Cu2SeBr2 (Pmmm)

Cu2SeBr2 was derived from Cu2SBr2 (Pmmm; itself a randomly generated crystal) by replacing S by Se.

How was it computed?
Structure relaxed by rev-vdW-DF2 in the program VASP.

Computing times, on virtual CPUs of a shared Intel Xeon server
Method | k-points | One run
rev-vdW-DF2 (VASP) | 10×10×4 | 3.4 min on 2 CPUs
r2SCAN+D4 (VASP) | 10×10×4 | 5.8 min on 4 CPUs
One run is the wall time to compute the 5-atom cell from scratch, at fixed geometry with those k-points, plus any analysis of its bands, orbitals and charges, which differs between methods.

A machine-learned potential finds that this structure, once disturbed, distorts and gains at least 98 meV per atom. The formation energy's elemental references include the Br2 molecule. The density of states is a broadened average over interpolated bands, and can be 20% or more from the value at the Fermi level itself.

Where are the atoms?
The crystal is orthorhombic (Pmmm). Its primitive cell in POSCAR format:
Cu2SeBr2
1.0
3.7083 0 0
0 3.7616 0
0 0 9.3757
Se Cu Br
1 2 2
Direct
0.5 0.5 0.5
0 0.5 0.3381
0 0.5 0.6619
0 0 0.1853
0 0 0.8147

What does the calculation predict?
Property | rev-vdW-DF2
Formation energy (eV/atom) | −0.258
Volume per atom (Å³) | 26.16
Density of states at E_F (states/eV per atom) | 0.87

It has no band gap in rev-vdW-DF2, and the states at the Fermi level are mainly Cu d, Br p and Se p.